Relaxed structures from a DFT study of Br on S's site in free-standing monolayer 2H-WS2

They can include metastable forms and reference structures, such as a clean host or a free molecule. Learned potentials proposed many of the starting structures, and made any amorphous part.

A slab (BrS71W36, charge +1), relaxed in HSE06:
108
Lattice="18.9535 0 0 -9.4768 16.4142 0 0 0 19" pbc="T T F"
S 3.145 1.837 7.833
S 6.313 1.825 7.801
S 9.475 1.824 7.792
S 12.638 1.825 7.801
S 15.806 1.837 7.832
S -1.586 4.54 7.832
S 1.584 4.54 7.833
S 4.735 4.558 7.808
S 7.895 4.559 7.793
S 11.056 4.559 7.793
S 14.216 4.558 7.807
S -3.16 7.29 7.801
S -0.001 7.277 7.811
S 3.158 7.29 7.801
S 6.317 7.293 7.793
S 9.476 7.294 7.79
S 12.634 7.293 7.792
S -4.74 10.03 7.792
S -1.581 10.025 7.794
S 1.578 10.025 7.794
S 4.738 10.029 7.792
S 7.897 10.03 7.793
S 11.054 10.03 7.792
S -6.323 12.768 7.801
S -3.164 12.768 7.794
S -0.001 12.766 7.791
S 3.162 12.768 7.794
S 6.32 12.768 7.801
S 9.476 12.768 7.807
S -7.917 15.506 7.832
S -4.755 15.51 7.811
S -1.585 15.504 7.794
S 1.582 15.504 7.794
S 4.752 15.51 7.811
S 7.914 15.505 7.832
S -0.001 1.823 7.917
W 9.476 5.472 9.35
W 7.897 8.206 9.35
W 11.054 8.206 9.35
W 3.151 0.003 9.386
W 6.317 0.001 9.359
W 9.475 0 9.351
W 12.634 0.001 9.359
W 15.8 0.003 9.386
W 4.748 2.738 9.374
W 7.899 2.737 9.353
W 11.052 2.737 9.353
W 14.203 2.738 9.374
W 1.611 2.754 9.417
W 17.339 2.754 9.417
W -0.001 5.462 9.386
W 3.166 5.478 9.374
W 6.321 5.473 9.356
W 12.63 5.473 9.356
W 15.785 5.478 9.374
W -1.582 8.206 9.359
W 1.58 8.205 9.359
W 4.74 8.207 9.353
W 14.211 8.207 9.353
W -3.16 10.942 9.351
W -0.001 10.941 9.35
W 3.158 10.942 9.351
W 6.317 10.939 9.353
W 9.476 10.937 9.356
W 12.634 10.939 9.353
W -4.741 13.676 9.359
W -1.581 13.678 9.35
W 1.579 13.678 9.35
W 4.738 13.676 9.359
W 7.894 13.667 9.374
W 11.057 13.667 9.374
W 9.475 16.375 9.417
S 6.333 1.822 10.92
S 9.475 1.822 10.911
S 12.617 1.822 10.92
S 15.751 1.823 10.95
S 4.754 4.569 10.927
S 7.902 4.561 10.912
S 11.049 4.561 10.912
S 14.197 4.568 10.927
S -3.168 7.31 10.92
S -0.001 7.304 10.924
S 3.165 7.309 10.92
S 6.321 7.298 10.912
S 9.476 7.294 10.909
S 12.63 7.298 10.912
S -4.739 10.03 10.911
S -1.581 10.034 10.911
S 1.578 10.034 10.911
S 4.737 10.03 10.911
S 7.895 10.024 10.912
S 11.056 10.024 10.912
S 9.476 12.746 10.927
S -6.31 12.751 10.92
S -3.157 12.764 10.911
S -0.001 12.766 10.908
S 3.154 12.764 10.911
S 6.307 12.751 10.92
S -4.731 15.496 10.924
S -1.577 15.499 10.911
S 1.575 15.499 10.911
S 4.728 15.496 10.924
S 7.875 15.465 10.95
S 3.2 1.823 10.95
S -1.602 4.595 10.95
S 1.599 4.595 10.95
S -7.878 15.465 10.95
Br -0.002 1.823 11.21

A slab (BrS71W36, net moment 1 μB), relaxed in HSE06:
108
Lattice="18.9535 0 0 -9.4768 16.4142 0 0 0 19" pbc="T T F"
S 3.187 1.805 7.683
S 6.329 1.817 7.699
S 9.483 1.821 7.709
S 12.643 1.822 7.727
S 1.577 4.593 7.683
S 4.744 4.563 7.695
S 7.905 4.559 7.701
S 11.063 4.559 7.715
S 14.221 4.556 7.738
S -3.159 7.285 7.733
S -0.01 7.284 7.726
S 3.159 7.308 7.699
S 6.322 7.301 7.701
S 9.481 7.298 7.71
S 12.638 7.293 7.722
S -4.74 10.03 7.724
S -1.584 10.027 7.721
S 1.575 10.032 7.712
S 4.739 10.037 7.709
S 7.9 10.036 7.715
S 11.056 10.034 7.722
S -6.327 12.772 7.733
S -3.165 12.765 7.721
S -0.002 12.765 7.715
S 3.162 12.771 7.717
S 6.32 12.773 7.727
S 9.476 12.773 7.738
S -4.753 15.499 7.726
S -1.58 15.498 7.712
S 1.585 15.502 7.717
S 4.754 15.511 7.74
S -0.017 1.814 7.835
S 15.816 1.834 7.776
S -1.59 4.523 7.769
S -7.934 15.511 7.769
S 7.917 15.515 7.776
W 1.647 2.774 9.203
W 3.152 0.005 9.291
W 6.319 0.001 9.268
W 9.476 -0.002 9.27
W 12.633 -0.002 9.286
W 15.793 -0.001 9.325
W 4.752 2.733 9.251
W 7.9 2.735 9.261
W 11.053 2.735 9.274
W 14.202 2.736 9.303
W 0.001 5.463 9.291
W 3.164 5.484 9.251
W 6.323 5.474 9.254
W 9.477 5.471 9.266
W 12.632 5.472 9.283
W 15.788 5.472 9.306
W -1.58 8.207 9.285
W 1.581 8.208 9.268
W 4.74 8.209 9.261
W 7.897 8.207 9.266
W 11.055 8.206 9.275
W 14.213 8.207 9.283
W -3.159 10.942 9.28
W -0.001 10.942 9.274
W 3.157 10.942 9.27
W 6.316 10.94 9.274
W 9.476 10.94 9.283
W 12.634 10.941 9.283
W -4.739 13.678 9.285
W -1.581 13.678 9.274
W 1.578 13.677 9.274
W 4.736 13.676 9.286
W 7.891 13.666 9.303
W 11.054 13.672 9.306
W 17.35 2.737 9.374
W 9.466 16.392 9.374
S 3.164 1.847 10.818
S 6.321 1.828 10.821
S 9.47 1.823 10.826
S 12.612 1.82 10.845
S 1.603 4.552 10.818
S 4.744 4.562 10.805
S 7.894 4.56 10.818
S 11.046 4.559 10.832
S -3.162 7.308 10.848
S 0.008 7.298 10.836
S 3.165 7.295 10.821
S 6.317 7.292 10.818
S 9.472 7.292 10.827
S 12.63 7.297 10.839
S -4.738 10.031 10.84
S -1.577 10.034 10.838
S 1.58 10.029 10.829
S 4.735 10.025 10.826
S 7.892 10.022 10.832
S 11.055 10.025 10.839
S 6.304 12.748 10.845
S -6.309 12.757 10.848
S -3.155 12.767 10.838
S -0.001 12.766 10.832
S 3.151 12.76 10.834
S -4.732 15.508 10.836
S -1.581 15.504 10.829
S 1.57 15.499 10.834
S 15.736 1.821 10.886
S -1.585 4.598 10.878
S 14.198 4.566 10.857
S 9.474 12.748 10.857
S -7.867 15.478 10.878
S 4.719 15.491 10.856
S 7.866 15.453 10.886
Br -0.15 1.737 11.317

A slab (BrS71W36, net moment 1 μB), relaxed in HSE06:
108
Lattice="18.9535 0 0 -9.4768 16.4142 0 0 0 19" pbc="T T F"
S 6.309 1.824 7.73
S 9.469 1.822 7.711
S 12.622 1.818 7.701
S 15.765 1.806 7.685
S -1.579 4.594 7.686
S 4.731 4.557 7.74
S 7.889 4.56 7.718
S 11.047 4.561 7.703
S 14.207 4.564 7.696
S -3.161 7.31 7.701
S 0.008 7.286 7.728
S 3.157 7.286 7.736
S 6.313 7.295 7.724
S 9.47 7.299 7.712
S 12.63 7.303 7.702
S -4.741 10.039 7.711
S -1.577 10.034 7.714
S 1.582 10.028 7.724
S 4.738 10.031 7.726
S 7.895 10.035 7.724
S 11.051 10.038 7.718
S -6.322 12.774 7.73
S -3.164 12.773 7.72
S 0 12.767 7.718
S 3.162 12.766 7.724
S 6.325 12.773 7.736
S 9.475 12.775 7.74
S -4.756 15.512 7.743
S -1.587 15.503 7.72
S 1.578 15.499 7.714
S 4.75 15.501 7.728
S 0.015 1.815 7.836
S 3.136 1.835 7.778
S 1.588 4.525 7.771
S -7.919 15.517 7.778
S 7.932 15.512 7.771
W 17.305 2.775 9.205
W 3.159 0 9.327
W 6.319 0 9.288
W 9.476 0 9.272
W 12.632 0.002 9.27
W 15.799 0.006 9.293
W 4.75 2.738 9.305
W 7.899 2.736 9.276
W 11.051 2.737 9.263
W 14.199 2.735 9.253
W -3.166 5.486 9.253
W -0.003 5.464 9.293
W 3.163 5.474 9.308
W 6.319 5.473 9.286
W 9.475 5.473 9.268
W 12.629 5.475 9.256
W -4.742 8.211 9.263
W -1.583 8.209 9.27
W 1.578 8.209 9.287
W 4.738 8.208 9.286
W 7.896 8.208 9.278
W 11.054 8.208 9.268
W -6.318 10.941 9.276
W -3.159 10.944 9.272
W -0.001 10.943 9.276
W 3.157 10.944 9.283
W 6.317 10.942 9.286
W 9.476 10.941 9.286
W -4.738 13.678 9.288
W -1.58 13.679 9.276
W 1.579 13.679 9.276
W 4.736 13.679 9.287
W 7.897 13.674 9.308
W 11.06 13.668 9.305
W 1.601 2.738 9.376
W 9.486 16.395 9.376
S 6.339 1.822 10.848
S 9.482 1.825 10.829
S 12.631 1.83 10.822
S 15.787 1.849 10.82
S -1.605 4.553 10.82
S 7.906 4.561 10.835
S 11.058 4.562 10.82
S 14.208 4.564 10.807
S -3.167 7.296 10.822
S -0.011 7.299 10.838
S 6.322 7.298 10.841
S 9.48 7.294 10.829
S 12.635 7.293 10.82
S -4.737 10.026 10.828
S -1.582 10.03 10.831
S 1.575 10.035 10.84
S 4.736 10.032 10.843
S 7.897 10.026 10.841
S 11.059 10.023 10.835
S -6.306 12.749 10.848
S -3.153 12.761 10.836
S -0.001 12.767 10.834
S 3.153 12.769 10.84
S -1.572 15.5 10.837
S 1.579 15.505 10.831
S 4.73 15.51 10.838
S 3.215 1.822 10.889
S 1.583 4.599 10.88
S 4.753 4.567 10.859
S 3.16 7.309 10.851
S 9.478 12.75 10.859
S 6.307 12.759 10.851
S -7.868 15.455 10.889
S -4.721 15.492 10.859
S 7.865 15.48 10.88
Br 0.146 1.739 11.315

A slab (BrS71W36, charge -1, net moment 2 μB), relaxed in HSE06:
108
Lattice="18.9535 0 0 -9.4768 16.4142 0 0 0 19" pbc="T T F"
S 3.178 1.805 7.568
S 6.324 1.817 7.574
S 9.475 1.82 7.576
S 12.627 1.817 7.573
S 15.773 1.805 7.567
S -1.589 4.572 7.552
S 1.587 4.572 7.553
S 4.74 4.561 7.572
S 7.898 4.56 7.573
S 11.053 4.56 7.572
S 14.21 4.561 7.571
S -3.162 7.304 7.572
S -0.001 7.292 7.579
S 3.159 7.303 7.573
S 6.318 7.302 7.577
S 9.475 7.301 7.578
S 12.633 7.302 7.576
S -4.742 10.039 7.585
S -1.581 10.036 7.581
S 1.579 10.035 7.581
S 4.739 10.039 7.585
S 7.898 10.041 7.59
S 11.053 10.041 7.59
S -6.327 12.78 7.604
S -3.165 12.771 7.59
S -0.001 12.768 7.585
S 3.162 12.771 7.59
S 6.324 12.78 7.604
S 9.476 12.781 7.612
S -4.756 15.504 7.603
S -1.583 15.5 7.583
S 1.58 15.5 7.583
S 4.753 15.504 7.602
S -0.001 1.798 7.665
S -7.941 15.528 7.661
S 7.939 15.528 7.661
W 6.319 0.001 9.143
W 9.475 -0.001 9.138
W 12.632 0.001 9.142
W 4.749 2.733 9.128
W 7.898 2.735 9.132
W 11.053 2.735 9.132
W 14.202 2.733 9.126
W 1.623 2.756 9.093
W 17.329 2.756 9.091
W -3.16 5.478 9.124
W -0.001 5.457 9.128
W 3.157 5.478 9.126
W 6.319 5.474 9.129
W 9.475 5.472 9.131
W 12.632 5.474 9.128
W -4.739 8.209 9.135
W -1.581 8.208 9.133
W 1.579 8.209 9.134
W 4.736 8.209 9.136
W 7.896 8.209 9.138
W 11.055 8.209 9.138
W -6.318 10.944 9.149
W -3.159 10.944 9.143
W -0.001 10.943 9.14
W 3.156 10.944 9.143
W 6.315 10.944 9.149
W -1.58 13.679 9.144
W 1.577 13.679 9.144
W 3.155 0.008 9.175
W 15.796 0.008 9.174
W 9.475 10.945 9.155
W -4.737 13.68 9.157
W 4.734 13.68 9.156
W 7.895 13.675 9.179
W 11.056 13.674 9.18
W -0.002 0.017 9.284
S 6.321 1.829 10.695
S 9.476 1.826 10.692
S 12.63 1.829 10.694
S 3.162 1.85 10.698
S 15.789 1.85 10.697
S -1.581 4.546 10.684
S 1.578 4.547 10.685
S 4.738 4.562 10.682
S 7.896 4.561 10.688
S 11.055 4.561 10.687
S 14.213 4.562 10.68
S -3.158 7.292 10.69
S -0.002 7.284 10.684
S 3.155 7.293 10.691
S 6.315 7.293 10.692
S 9.476 7.293 10.692
S 12.636 7.293 10.691
S -4.735 10.026 10.699
S -1.579 10.027 10.697
S 1.576 10.027 10.697
S 4.733 10.027 10.7
S 7.893 10.025 10.704
S 11.058 10.025 10.704
S -6.306 12.756 10.719
S -3.153 12.764 10.706
S -0.001 12.765 10.7
S 3.151 12.765 10.706
S 6.303 12.757 10.719
S 9.475 12.753 10.731
S -4.728 15.507 10.714
S -1.577 15.504 10.699
S 1.575 15.505 10.699
S 4.725 15.507 10.714
S -7.861 15.47 10.758
S 7.858 15.47 10.759
Br -0.002 1.602 11.448

A slab (BrS71W36, charge +1), relaxed in rev-vdW-DF2:
108
Lattice="19.0394 0 0 -9.5197 16.4886 0 0 0 19" pbc="T T F"
S 3.16 1.846 7.811
S 6.342 1.835 7.78
S 9.52 1.833 7.771
S 12.698 1.835 7.78
S 15.879 1.846 7.812
S -1.593 4.562 7.811
S 1.592 4.562 7.811
S 4.758 4.58 7.786
S 7.933 4.581 7.77
S 11.107 4.581 7.771
S 14.281 4.58 7.786
S -3.174 7.323 7.78
S 0 7.311 7.79
S 3.173 7.323 7.78
S 6.347 7.327 7.77
S 9.52 7.328 7.767
S 12.692 7.327 7.771
S -4.761 10.076 7.771
S -1.587 10.071 7.773
S 1.587 10.072 7.773
S 4.761 10.076 7.771
S 7.934 10.076 7.771
S 11.105 10.076 7.771
S -6.351 12.827 7.78
S -3.178 12.827 7.773
S 0 12.825 7.77
S 3.178 12.827 7.773
S 6.351 12.827 7.781
S 9.52 12.826 7.786
S -7.952 15.577 7.812
S -4.776 15.582 7.79
S -1.591 15.575 7.773
S 1.592 15.575 7.773
S 4.776 15.582 7.791
S 7.952 15.577 7.812
S 0 1.832 7.899
W 9.52 0.001 9.346
W 7.936 2.751 9.348
W 11.104 2.75 9.349
W 9.52 5.497 9.345
W 4.764 8.246 9.349
W 7.934 8.243 9.345
W 11.105 8.243 9.345
W 14.276 8.245 9.349
W -3.174 10.992 9.346
W 0 10.992 9.346
W 3.174 10.992 9.347
W 6.348 10.989 9.349
W 12.692 10.989 9.349
W -1.587 13.741 9.346
W 1.588 13.741 9.346
W 3.166 0.005 9.382
W 6.346 0.002 9.355
W 12.693 0.002 9.356
W 15.874 0.004 9.383
W 1.62 2.768 9.413
W 4.771 2.753 9.37
W 14.269 2.753 9.371
W 17.42 2.768 9.413
W 0 5.488 9.382
W 3.183 5.504 9.37
W 6.352 5.499 9.352
W 12.688 5.499 9.352
W 15.856 5.504 9.37
W -1.589 8.243 9.355
W 1.589 8.244 9.355
W 9.52 10.986 9.352
W -4.762 13.739 9.355
W 4.762 13.739 9.356
W 7.932 13.729 9.371
W 11.108 13.729 9.37
W 9.52 16.451 9.414
S 6.364 1.832 10.933
S 9.52 1.832 10.924
S 12.676 1.832 10.934
S 4.778 4.591 10.94
S 7.939 4.582 10.925
S 11.1 4.582 10.925
S 14.262 4.591 10.941
S -3.182 7.344 10.934
S 0 7.339 10.937
S 3.182 7.344 10.933
S 6.352 7.332 10.925
S 9.52 7.328 10.921
S 12.688 7.332 10.925
S -4.76 10.076 10.924
S -1.587 10.081 10.924
S 1.587 10.081 10.924
S 4.76 10.076 10.924
S 7.932 10.07 10.925
S 11.107 10.07 10.925
S -6.338 12.81 10.933
S -3.17 12.823 10.924
S 0 12.825 10.921
S 3.17 12.823 10.924
S 6.338 12.81 10.934
S 9.52 12.804 10.941
S -4.751 15.568 10.937
S -1.583 15.571 10.924
S 1.583 15.571 10.924
S 4.752 15.568 10.938
S 3.216 1.833 10.963
S 15.824 1.833 10.964
S -1.609 4.618 10.964
S 1.608 4.617 10.963
S -7.912 15.535 10.964
S 7.913 15.536 10.965
Br 0 1.833 11.233

A slab (BrS161W81, charge +1), relaxed in r2SCAN+rVV10:
243
Lattice="28.5298 0 0 -14.2649 24.7075 0 0 0 19" pbc="T T F"
S 3.157 1.844 7.838
S 6.333 1.834 7.801
S 9.506 1.832 7.779
S 12.679 1.831 7.77
S 15.851 1.831 7.77
S 19.024 1.832 7.78
S 22.197 1.833 7.802
S 25.373 1.844 7.839
S -1.591 4.558 7.839
S 1.59 4.558 7.839
S 4.753 4.574 7.81
S 7.923 4.576 7.786
S 11.094 4.576 7.772
S 14.265 4.576 7.767
S 17.436 4.576 7.772
S 20.607 4.576 7.786
S 23.777 4.574 7.811
S -3.17 7.313 7.801
S 0 7.3 7.813
S 3.17 7.314 7.801
S 6.339 7.318 7.786
S 9.509 7.32 7.772
S 12.68 7.321 7.766
S 15.85 7.321 7.766
S 19.021 7.32 7.773
S 22.19 7.318 7.786
S -4.755 10.062 7.779
S -1.584 10.055 7.787
S 1.584 10.055 7.787
S 4.755 10.062 7.779
S 7.925 10.065 7.772
S 11.095 10.066 7.766
S 14.265 10.066 7.764
S 17.435 10.066 7.766
S 20.605 10.065 7.772
S -6.34 12.81 7.77
S -3.17 12.806 7.773
S 0 12.804 7.774
S 3.17 12.806 7.773
S 6.34 12.81 7.77
S 9.51 12.811 7.767
S 12.68 12.812 7.766
S 15.85 12.812 7.766
S 19.02 12.811 7.767
S -7.926 15.557 7.77
S -4.756 15.556 7.768
S -1.586 15.554 7.768
S 1.586 15.554 7.768
S 4.756 15.556 7.768
S 7.927 15.557 7.77
S 11.096 15.558 7.772
S 14.265 15.557 7.773
S 17.434 15.558 7.772
S -9.513 18.305 7.78
S -6.344 18.305 7.773
S -3.173 18.303 7.768
S 0 18.302 7.766
S 3.173 18.303 7.768
S 6.344 18.305 7.773
S 9.513 18.305 7.78
S 12.682 18.304 7.786
S 15.848 18.304 7.786
S -1.587 21.049 7.768
S 1.587 21.049 7.768
S 14.265 21.05 7.81
S -11.101 21.051 7.801
S -7.934 21.054 7.787
S -4.761 21.051 7.775
S 4.761 21.051 7.775
S 7.934 21.054 7.787
S 11.102 21.052 7.802
S -12.699 23.797 7.839
S -9.528 23.803 7.814
S -6.35 23.797 7.787
S -3.175 23.795 7.773
S 0 23.794 7.768
S 3.175 23.795 7.773
S 6.35 23.797 7.787
S 9.529 23.803 7.814
S 12.699 23.797 7.839
S 0 1.83 7.931
W 9.51 0.001 9.341
W 12.68 0.001 9.332
W 15.85 0.001 9.332
W 19.02 0.001 9.342
W 11.097 2.747 9.336
W 14.265 2.746 9.331
W 17.432 2.747 9.336
W 9.514 5.493 9.339
W 12.681 5.492 9.331
W 15.849 5.492 9.331
W 19.016 5.493 9.34
W 7.929 8.238 9.339
W 11.097 8.237 9.331
W 14.265 8.237 9.328
W 17.433 8.237 9.331
W 20.6 8.238 9.339
W -6.343 10.982 9.336
W -3.172 10.981 9.341
W 0 10.98 9.345
W 3.172 10.981 9.342
W 6.343 10.982 9.336
W 9.512 10.982 9.331
W 12.681 10.981 9.328
W 15.849 10.981 9.328
W 19.018 10.982 9.331
W -7.926 13.726 9.331
W -4.756 13.726 9.332
W -1.585 13.726 9.333
W 1.585 13.726 9.333
W 4.756 13.726 9.332
W 7.926 13.726 9.331
W 11.095 13.725 9.331
W 14.265 13.724 9.331
W 17.434 13.725 9.331
W -9.51 16.469 9.336
W -6.341 16.471 9.332
W -3.17 16.471 9.33
W 0 16.471 9.329
W 3.171 16.471 9.33
W 6.341 16.471 9.332
W 9.51 16.469 9.336
W 12.68 16.467 9.34
W 15.85 16.467 9.34
W -7.926 19.216 9.342
W -4.756 19.217 9.333
W -1.585 19.217 9.329
W 1.585 19.217 9.329
W 4.756 19.217 9.333
W 7.926 19.216 9.342
W -6.341 21.963 9.345
W -3.171 21.963 9.333
W 0 21.963 9.33
W 3.171 21.963 9.333
W 6.341 21.963 9.345
W 3.163 0.004 9.396
W 6.341 0.003 9.362
W 22.19 0.002 9.363
W 25.367 0.004 9.397
W 7.931 2.748 9.351
W 20.599 2.748 9.351
W 1.621 2.767 9.428
W 4.767 2.751 9.382
W 23.762 2.75 9.382
W 26.909 2.766 9.428
W 0 5.483 9.396
W 3.18 5.499 9.382
W 6.348 5.495 9.357
W 22.182 5.495 9.358
W 25.349 5.499 9.382
W -1.588 8.235 9.362
W 1.587 8.236 9.362
W 4.761 8.239 9.351
W 23.769 8.239 9.351
W 11.095 19.211 9.352
W 14.265 19.208 9.358
W 17.435 19.21 9.351
W 12.679 21.949 9.383
W 15.852 21.949 9.382
W -9.512 21.961 9.362
W 9.512 21.961 9.363
W 14.265 24.667 9.429
S 6.364 1.831 10.928
S 9.521 1.831 10.906
S 12.683 1.83 10.896
S 15.846 1.83 10.896
S 19.009 1.831 10.906
S 22.166 1.83 10.928
S 4.778 4.589 10.937
S 7.94 4.581 10.912
S 11.102 4.578 10.898
S 14.265 4.577 10.893
S 17.428 4.578 10.898
S 20.59 4.581 10.913
S 23.752 4.589 10.937
S -3.183 7.342 10.928
S 0 7.335 10.934
S 3.182 7.342 10.928
S 6.352 7.331 10.912
S 9.518 7.325 10.899
S 12.683 7.323 10.892
S 15.847 7.323 10.892
S 19.012 7.325 10.899
S 22.177 7.331 10.912
S -4.761 10.076 10.906
S -1.587 10.076 10.912
S 1.587 10.076 10.912
S 4.761 10.076 10.906
S 7.93 10.071 10.898
S 11.098 10.067 10.892
S 14.265 10.066 10.89
S 17.432 10.067 10.892
S 20.599 10.071 10.898
S -6.342 12.814 10.896
S -3.171 12.816 10.898
S 0 12.816 10.899
S 3.171 12.816 10.898
S 6.342 12.814 10.896
S 9.511 12.811 10.893
S 12.68 12.808 10.892
S 15.85 12.808 10.892
S 19.019 12.811 10.893
S 11.093 15.549 10.898
S 14.265 15.547 10.899
S 17.437 15.549 10.898
S -7.923 15.553 10.896
S -4.754 15.557 10.893
S -1.585 15.558 10.893
S 1.585 15.558 10.893
S 4.754 15.557 10.893
S 7.923 15.553 10.896
S -9.505 18.292 10.906
S -6.337 18.298 10.898
S -3.168 18.301 10.893
S 0 18.302 10.891
S 3.168 18.301 10.893
S 6.337 18.298 10.898
S 9.505 18.292 10.906
S 12.677 18.286 10.913
S 15.853 18.286 10.912
S -11.083 21.026 10.928
S -7.918 21.041 10.912
S -4.751 21.045 10.899
S -1.584 21.046 10.893
S 1.584 21.046 10.893
S 4.751 21.045 10.899
S 7.918 21.041 10.912
S 11.084 21.026 10.928
S 14.265 21.02 10.938
S -9.498 23.786 10.934
S -6.331 23.79 10.912
S -3.165 23.791 10.898
S 0 23.792 10.893
S 3.165 23.791 10.898
S 6.331 23.789 10.912
S 9.498 23.785 10.935
S 3.214 1.832 10.964
S 25.315 1.831 10.965
S -1.608 4.614 10.965
S 1.608 4.614 10.964
S -12.658 23.753 10.964
S 12.659 23.754 10.965
Br 0.001 1.831 11.236

A slab (BrS71W36, net moment 1 μB), relaxed in rev-vdW-DF2:
108
Lattice="19.0394 0 0 -9.5197 16.4886 0 0 0 19" pbc="T T F"
S 3.19 1.831 7.679
S 6.355 1.829 7.687
S 9.525 1.831 7.695
S 12.7 1.831 7.712
S -1.594 4.544 7.748
S 1.593 4.595 7.68
S 4.767 4.584 7.685
S 7.94 4.582 7.688
S 11.113 4.58 7.7
S 14.286 4.575 7.721
S -3.171 7.317 7.715
S -0.006 7.312 7.711
S 3.175 7.337 7.687
S 6.351 7.334 7.688
S 9.524 7.331 7.695
S 12.696 7.327 7.705
S -4.761 10.076 7.706
S -1.589 10.072 7.703
S 1.584 10.076 7.696
S 4.761 10.082 7.695
S 7.936 10.082 7.701
S 11.106 10.081 7.705
S -6.356 12.833 7.715
S -3.178 12.824 7.703
S -0.001 12.824 7.699
S 3.177 12.829 7.703
S 6.35 12.832 7.712
S 9.518 12.833 7.722
S -7.969 15.585 7.749
S -4.776 15.576 7.71
S -1.588 15.571 7.696
S 1.593 15.574 7.703
S 4.776 15.582 7.726
S -0.017 1.822 7.814
S 15.886 1.84 7.755
S 7.951 15.586 7.756
W 1.639 2.777 9.229
W 3.164 0.018 9.29
W 6.347 0.003 9.271
W 9.519 -0.001 9.272
W 12.691 0 9.288
W 15.867 0 9.326
W 4.773 2.749 9.26
W 7.936 2.75 9.265
W 11.103 2.748 9.277
W 14.269 2.748 9.304
W 0.01 5.479 9.291
W 3.181 5.507 9.26
W 6.353 5.5 9.261
W 9.521 5.497 9.269
W 12.691 5.497 9.284
W 15.862 5.496 9.305
W -4.76 8.244 9.282
W -1.585 8.243 9.284
W 1.59 8.243 9.271
W 4.762 8.246 9.265
W 7.935 8.245 9.269
W 11.107 8.245 9.276
W -6.347 10.993 9.282
W -3.173 10.993 9.279
W 0 10.991 9.274
W 3.172 10.991 9.272
W 6.345 10.99 9.277
W 9.519 10.991 9.284
W -4.76 13.742 9.284
W -1.588 13.741 9.274
W 1.586 13.74 9.276
W 4.759 13.739 9.288
W 7.928 13.731 9.305
W 11.104 13.737 9.305
W 17.429 2.745 9.37
W 9.506 16.471 9.371
S 6.351 1.836 10.843
S 9.513 1.832 10.847
S 3.182 1.856 10.848
S 1.612 4.575 10.847
S 4.769 4.586 10.832
S 7.933 4.582 10.841
S 3.179 7.33 10.844
S 6.348 7.327 10.841
S 9.517 7.327 10.847
S 1.587 10.073 10.847
S 4.757 10.071 10.847
S -0.002 12.823 10.849
S -1.589 15.574 10.847
S 12.671 1.83 10.865
S 15.812 1.829 10.907
S -1.592 4.616 10.894
S 11.098 4.581 10.852
S 14.265 4.587 10.875
S -3.174 7.34 10.864
S 0.009 7.325 10.852
S 12.689 7.331 10.856
S -4.759 10.077 10.856
S -1.584 10.079 10.855
S 7.93 10.069 10.852
S 11.107 10.072 10.856
S -6.337 12.818 10.864
S -3.169 12.826 10.855
S 3.166 12.818 10.854
S 6.334 12.807 10.866
S 9.518 12.808 10.875
S 7.904 15.528 10.908
S -7.905 15.551 10.894
S -4.757 15.582 10.852
S 1.578 15.57 10.853
S 4.743 15.563 10.876
Br -0.13 1.758 11.321
